Relaxed structures from a DFT study of Pd at the coincidence interface of Cu(111) with N-terminated TiN(111)

They can include metastable forms and reference structures, such as a clean host or a free molecule. Learned potentials proposed many of the starting structures, and made any amorphous part.

A slab (Cu84N36PdTi27), relaxed in r2SCAN with the first 30 atoms held:
148
Lattice="7.5849 4.3791 0 -7.5849 4.3791 0 0 0 34.14" pbc="T T F"
Ti -0.851 1.46 12.562
Ti -3.37 2.925 12.562
Ti 1.687 2.925 12.562
Ti -5.908 4.39 12.562
Ti -0.851 4.39 12.562
Ti 4.206 4.39 12.562
Ti -3.38 5.839 12.562
Ti 1.677 5.839 12.562
Ti -0.842 7.304 12.562
N -5.062 2.925 13.506
N -0.005 2.925 13.506
N 5.052 2.925 13.506
N -0.005 0.006 13.638
N -2.534 1.465 13.649
N 2.523 1.465 13.649
N -2.534 4.385 13.638
N 2.523 4.385 13.638
N -0.005 5.844 13.649
Cu -1.256 0.756 15.253
Cu -2.558 2.927 15.253
Cu 2.499 2.927 15.253
Cu -6.316 5.093 15.253
Cu -3.784 5.134 15.253
Cu -1.259 5.093 15.253
Cu 1.273 5.135 15.253
Cu 3.798 5.093 15.253
Cu -0.029 7.306 15.253
Cu -5.062 2.925 15.401
Cu -0.005 2.925 15.401
Cu 5.052 2.925 15.401
Pd 1.681 2.925 5.182
N 0 0.016 6.505
N -2.531 1.46 6.495
N -5.068 2.925 6.495
N -0.032 2.925 6.469
N 5.04 2.925 6.505
N -2.53 4.391 6.495
N 2.536 4.408 6.469
N -5.049 5.822 6.469
N 0 5.836 6.505
Ti -1.706 2.925 7.325
Ti -4.211 4.372 7.325
Ti 5.891 4.39 7.325
Ti -1.694 5.84 7.326
Ti 3.373 5.858 7.325
Ti 0.843 7.305 7.325
Ti 0.824 1.443 7.36
Ti 3.393 2.925 7.36
Ti 0.824 4.408 7.359
N -0.846 1.466 8.83
N -3.375 2.925 8.825
N 1.681 2.925 8.828
N -5.906 4.389 8.83
N -0.845 4.385 8.83
N 4.206 4.383 8.83
N -3.379 5.846 8.83
N 1.679 5.841 8.83
N -0.847 7.304 8.84
Ti -0.005 0.004 9.998
Ti -2.534 1.466 9.997
Ti 2.523 1.465 10.005
Ti -5.059 2.924 9.998
Ti -0.004 2.924 10.006
Ti 5.053 2.924 10
Ti -2.534 4.382 9.997
Ti 2.523 4.383 10.005
Ti -0.005 5.845 9.999
N 0.838 1.464 11.238
N -1.69 2.924 11.236
N 3.367 2.924 11.237
N -4.219 4.384 11.236
N 0.837 4.384 11.237
N 5.895 4.384 11.237
N -1.69 5.845 11.237
N 3.367 5.844 11.237
N 0.837 7.304 11.237
Cu -0.005 0.005 17.307
Cu -2.533 4.384 17.307
Cu 2.523 4.384 17.307
Cu -1.282 2.195 17.353
Cu 1.265 2.184 17.354
Cu 3.775 2.195 17.353
Cu -5.055 4.395 17.353
Cu 0.002 4.395 17.353
Cu 5.059 4.395 17.353
Cu -1.263 6.563 17.354
Cu 1.246 6.574 17.353
Cu 3.793 6.563 17.354
Cu -2.534 1.464 19.422
Cu -0.007 1.459 19.408
Cu 2.522 1.464 19.422
Cu -6.329 3.656 19.407
Cu -3.793 3.655 19.408
Cu -1.273 3.657 19.407
Cu 1.263 3.655 19.408
Cu 3.784 3.656 19.407
Cu 6.32 3.655 19.408
Cu -2.535 5.838 19.408
Cu -0.006 5.843 19.422
Cu 2.521 5.838 19.408
Cu -1.268 0.734 21.479
Cu 1.259 0.734 21.48
Cu -5.06 2.924 21.471
Cu -2.532 2.925 21.479
Cu -0.004 2.924 21.471
Cu 2.524 2.925 21.479
Cu 5.053 2.924 21.47
Cu -3.796 5.113 21.479
Cu -1.27 5.113 21.48
Cu 1.261 5.113 21.479
Cu 3.787 5.113 21.48
Cu -0.004 7.304 21.479
Cu -0.005 0.004 23.543
Cu -3.798 2.194 23.542
Cu -1.268 2.194 23.542
Cu 1.259 2.194 23.542
Cu 3.789 2.194 23.542
Cu -5.061 4.383 23.542
Cu -2.533 4.383 23.543
Cu -0.005 4.383 23.542
Cu 2.523 4.383 23.543
Cu 5.052 4.383 23.542
Cu -1.269 6.573 23.542
Cu 1.26 6.573 23.542
Cu -2.53 1.465 25.601
Cu -0.002 1.465 25.602
Cu 2.526 1.465 25.601
Cu -6.323 3.654 25.602
Cu -3.794 3.654 25.602
Cu -1.266 3.654 25.602
Cu 1.262 3.654 25.602
Cu 3.791 3.654 25.602
Cu 6.319 3.654 25.602
Cu -2.53 5.844 25.602
Cu -0.002 5.844 25.601
Cu 2.526 5.844 25.602
Cu -1.268 0.734 27.643
Cu 1.261 0.734 27.643
Cu -5.06 2.923 27.643
Cu -2.532 2.923 27.643
Cu -0.003 2.924 27.643
Cu 2.525 2.923 27.643
Cu 5.053 2.923 27.643
Cu -3.796 5.113 27.643
Cu -1.268 5.113 27.643
Cu 1.26 5.113 27.643
Cu 3.789 5.113 27.643
Cu -0.004 7.303 27.643

A slab (Cu84N36PdTi27), relaxed in r2SCAN with the first 30 atoms held:
148
Lattice="7.5849 4.3791 0 -7.5849 4.3791 0 0 0 34.14" pbc="T T F"
Ti -0.851 1.46 12.562
Ti -3.37 2.925 12.562
Ti 1.687 2.925 12.562
Ti -5.908 4.39 12.562
Ti -0.851 4.39 12.562
Ti 4.206 4.39 12.562
Ti -3.38 5.839 12.562
Ti 1.677 5.839 12.562
Ti -0.842 7.304 12.562
N -5.062 2.925 13.506
N -0.005 2.925 13.506
N 5.052 2.925 13.506
N -0.005 0.006 13.638
N -2.534 1.465 13.649
N 2.523 1.465 13.649
N -2.534 4.385 13.638
N 2.523 4.385 13.638
N -0.005 5.844 13.649
Cu -1.256 0.756 15.253
Cu -2.558 2.927 15.253
Cu 2.499 2.927 15.253
Cu -6.316 5.093 15.253
Cu -3.784 5.134 15.253
Cu -1.259 5.093 15.253
Cu 1.273 5.135 15.253
Cu 3.798 5.093 15.253
Cu -0.029 7.306 15.253
Cu -5.062 2.925 15.401
Cu -0.005 2.925 15.401
Cu 5.052 2.925 15.401
Pd -3.378 2.929 5.181
N -0.002 0.012 6.495
N -0.017 2.926 6.505
N 5.044 2.925 6.495
N -2.521 4.408 6.469
N 2.528 4.395 6.505
N -5.057 5.836 6.505
N -0.003 5.839 6.495
N 5.064 5.823 6.469
N 2.497 7.305 6.468
Ti 0.834 1.461 7.325
Ti 3.371 2.926 7.325
Ti 0.834 4.39 7.325
Ti 5.901 4.372 7.325
Ti -1.683 5.858 7.325
Ti 0.822 7.305 7.325
Ti -1.664 2.925 7.359
Ti -4.233 4.409 7.36
Ti 3.352 5.822 7.359
N -0.851 1.467 8.83
N -3.375 2.925 8.828
N 1.681 2.925 8.839
N -5.902 4.385 8.83
N -0.851 4.383 8.83
N 4.207 4.389 8.83
N -3.378 5.841 8.83
N 1.683 5.845 8.83
N -0.847 7.304 8.824
Ti -0.006 0.003 9.996
Ti -2.534 1.465 10.005
Ti 2.523 1.465 9.999
Ti -5.061 2.924 10.006
Ti -0.004 2.924 10
Ti 5.054 2.924 9.998
Ti -2.533 4.383 10.005
Ti 2.523 4.383 9.998
Ti -0.006 5.845 9.997
N 0.838 1.465 11.237
N -1.69 2.924 11.237
N 3.366 2.924 11.237
N -4.219 4.384 11.237
N 0.838 4.384 11.237
N 5.894 4.384 11.236
N -1.69 5.844 11.236
N 3.366 5.844 11.238
N 0.838 7.304 11.236
Cu -0.005 0.005 17.307
Cu -2.533 4.384 17.307
Cu 2.523 4.384 17.307
Cu -1.282 2.195 17.353
Cu 1.265 2.183 17.354
Cu 3.775 2.195 17.353
Cu -5.054 4.395 17.353
Cu 0.002 4.395 17.353
Cu 5.059 4.395 17.353
Cu -1.264 6.563 17.354
Cu 1.246 6.574 17.353
Cu 3.793 6.562 17.354
Cu -2.534 1.464 19.422
Cu -0.007 1.459 19.408
Cu 2.522 1.464 19.422
Cu -6.33 3.656 19.407
Cu -3.793 3.655 19.408
Cu -1.273 3.656 19.407
Cu 1.263 3.655 19.408
Cu 3.784 3.656 19.407
Cu 6.32 3.655 19.408
Cu -2.535 5.838 19.408
Cu -0.006 5.843 19.422
Cu 2.521 5.838 19.408
Cu -1.268 0.733 21.479
Cu 1.259 0.733 21.48
Cu -5.061 2.923 21.47
Cu -2.532 2.924 21.479
Cu -0.004 2.923 21.47
Cu 2.524 2.924 21.479
Cu 5.053 2.923 21.471
Cu -3.796 5.112 21.479
Cu -1.27 5.112 21.48
Cu 1.261 5.112 21.479
Cu 3.787 5.112 21.48
Cu -0.004 7.303 21.479
Cu -0.005 0.003 23.543
Cu -3.798 2.193 23.542
Cu -1.268 2.193 23.542
Cu 1.259 2.193 23.542
Cu 3.789 2.193 23.542
Cu -5.061 4.382 23.542
Cu -2.533 4.382 23.543
Cu -0.005 4.382 23.542
Cu 2.523 4.382 23.543
Cu 5.052 4.382 23.542
Cu -1.269 6.572 23.542
Cu 1.26 6.572 23.542
Cu -2.53 1.464 25.601
Cu -0.002 1.464 25.602
Cu 2.526 1.464 25.601
Cu -6.323 3.653 25.602
Cu -3.795 3.653 25.602
Cu -1.266 3.653 25.602
Cu 1.262 3.653 25.602
Cu 3.79 3.653 25.602
Cu 6.318 3.653 25.602
Cu -2.531 5.843 25.602
Cu -0.002 5.843 25.601
Cu 2.526 5.843 25.602
Cu -1.268 0.733 27.643
Cu 1.26 0.733 27.643
Cu -5.06 2.922 27.643
Cu -2.532 2.922 27.643
Cu -0.004 2.923 27.643
Cu 2.524 2.922 27.643
Cu 5.053 2.922 27.643
Cu -3.796 5.112 27.643
Cu -1.268 5.112 27.643
Cu 1.26 5.112 27.643
Cu 3.789 5.112 27.643
Cu -0.004 7.302 27.643

A slab (Cu84N36PdTi27, net moment 0.9 μB), relaxed in r2SCAN with the first 30 atoms held:
148
Lattice="7.5849 4.3791 0 -7.5849 4.3791 0 0 0 34.14" pbc="T T F"
Ti -0.851 1.46 12.562
Ti -3.37 2.925 12.562
Ti 1.687 2.925 12.562
Ti -5.908 4.39 12.562
Ti -0.851 4.39 12.562
Ti 4.206 4.39 12.562
Ti -3.38 5.839 12.562
Ti 1.677 5.839 12.562
Ti -0.842 7.304 12.562
N -5.062 2.925 13.506
N -0.005 2.925 13.506
N 5.052 2.925 13.506
N -0.005 0.006 13.638
N -2.534 1.465 13.649
N 2.523 1.465 13.649
N -2.534 4.385 13.638
N 2.523 4.385 13.638
N -0.005 5.844 13.649
Cu -1.256 0.756 15.253
Cu -2.558 2.927 15.253
Cu 2.499 2.927 15.253
Cu -6.316 5.093 15.253
Cu -3.784 5.134 15.253
Cu -1.259 5.093 15.253
Cu 1.273 5.135 15.253
Cu 3.798 5.093 15.253
Cu -0.029 7.306 15.253
Cu -5.062 2.925 15.401
Cu -0.005 2.925 15.401
Cu 5.052 2.925 15.401
Pd 1.605 2.795 5.125
N -0.003 0.01 6.514
N -2.526 1.466 6.496
N 2.512 1.455 6.461
N -5.065 2.932 6.497
N -0.009 2.91 6.461
N 5.037 2.924 6.503
N -2.533 4.386 6.495
N 2.538 4.411 6.488
N 0.001 5.832 6.502
Ti -1.695 2.926 7.321
Ti -4.216 4.381 7.321
Ti 5.887 4.386 7.33
Ti -1.693 5.84 7.327
Ti 3.379 5.867 7.332
Ti 0.842 7.298 7.33
Ti 0.813 1.424 7.395
Ti 3.385 2.939 7.353
Ti 0.84 4.408 7.353
N -0.846 1.466 8.826
N -3.374 2.928 8.819
N 1.682 2.926 8.83
N -5.905 4.389 8.826
N -0.845 4.383 8.825
N 4.208 4.383 8.826
N -3.381 5.845 8.825
N 1.678 5.842 8.826
N -0.848 7.302 8.835
Ti -2.532 1.465 9.999
Ti 2.526 1.467 10.008
Ti -5.061 2.925 10.001
Ti -0.004 2.927 10.009
Ti 5.053 2.923 10.002
Ti -2.533 4.383 9.998
Ti 2.523 4.383 10.007
Ti 7.578 4.38 10.008
Ti -0.006 5.844 10
N 0.838 1.464 11.238
N -1.691 2.924 11.236
N 3.367 2.925 11.238
N -4.218 4.383 11.236
N 0.838 4.385 11.238
N 5.894 4.384 11.237
N -1.69 5.844 11.237
N 3.367 5.845 11.235
N 0.838 7.303 11.237
Cu -0.005 0.005 17.307
Cu -2.533 4.385 17.307
Cu 2.523 4.385 17.307
Cu -1.282 2.196 17.353
Cu 1.265 2.184 17.354
Cu 3.775 2.196 17.353
Cu -5.054 4.396 17.353
Cu 0.003 4.396 17.353
Cu 5.059 4.396 17.353
Cu -1.263 6.563 17.354
Cu 1.247 6.575 17.353
Cu 3.793 6.563 17.354
Cu -2.534 1.465 19.422
Cu -0.007 1.46 19.408
Cu 2.523 1.465 19.422
Cu -6.329 3.658 19.408
Cu -3.793 3.656 19.408
Cu -1.272 3.658 19.407
Cu 1.264 3.656 19.408
Cu 3.784 3.658 19.407
Cu 6.32 3.656 19.408
Cu -2.535 5.839 19.408
Cu -0.005 5.844 19.422
Cu 2.522 5.839 19.408
Cu -1.267 0.736 21.479
Cu 1.259 0.735 21.48
Cu -5.06 2.926 21.471
Cu -2.532 2.926 21.479
Cu -0.003 2.926 21.471
Cu 2.525 2.926 21.479
Cu 5.053 2.926 21.471
Cu -3.795 5.115 21.479
Cu -1.269 5.115 21.48
Cu 1.261 5.115 21.479
Cu 3.788 5.114 21.48
Cu -0.003 7.306 21.479
Cu -0.004 0.006 23.543
Cu -3.797 2.196 23.542
Cu -1.267 2.196 23.542
Cu 1.26 2.196 23.542
Cu 3.79 2.196 23.542
Cu -5.06 4.385 23.542
Cu -2.532 4.385 23.543
Cu -0.004 4.385 23.542
Cu 2.524 4.385 23.543
Cu 5.053 4.385 23.542
Cu -1.269 6.575 23.542
Cu 1.261 6.575 23.542
Cu -2.529 1.467 25.601
Cu -0.001 1.467 25.602
Cu 2.527 1.467 25.601
Cu -6.322 3.657 25.602
Cu -3.794 3.657 25.602
Cu -1.265 3.657 25.602
Cu 1.263 3.657 25.602
Cu 3.791 3.657 25.602
Cu 6.319 3.656 25.602
Cu -2.529 5.846 25.602
Cu -0.001 5.846 25.601
Cu 2.527 5.846 25.602
Cu -1.267 0.736 27.643
Cu 1.261 0.736 27.643
Cu -5.059 2.926 27.643
Cu -2.531 2.926 27.643
Cu -0.003 2.926 27.643
Cu 2.525 2.926 27.643
Cu 5.054 2.926 27.643
Cu -3.795 5.115 27.643
Cu -1.267 5.115 27.643
Cu 1.261 5.115 27.643
Cu 3.79 5.115 27.643
Cu -0.003 7.305 27.643
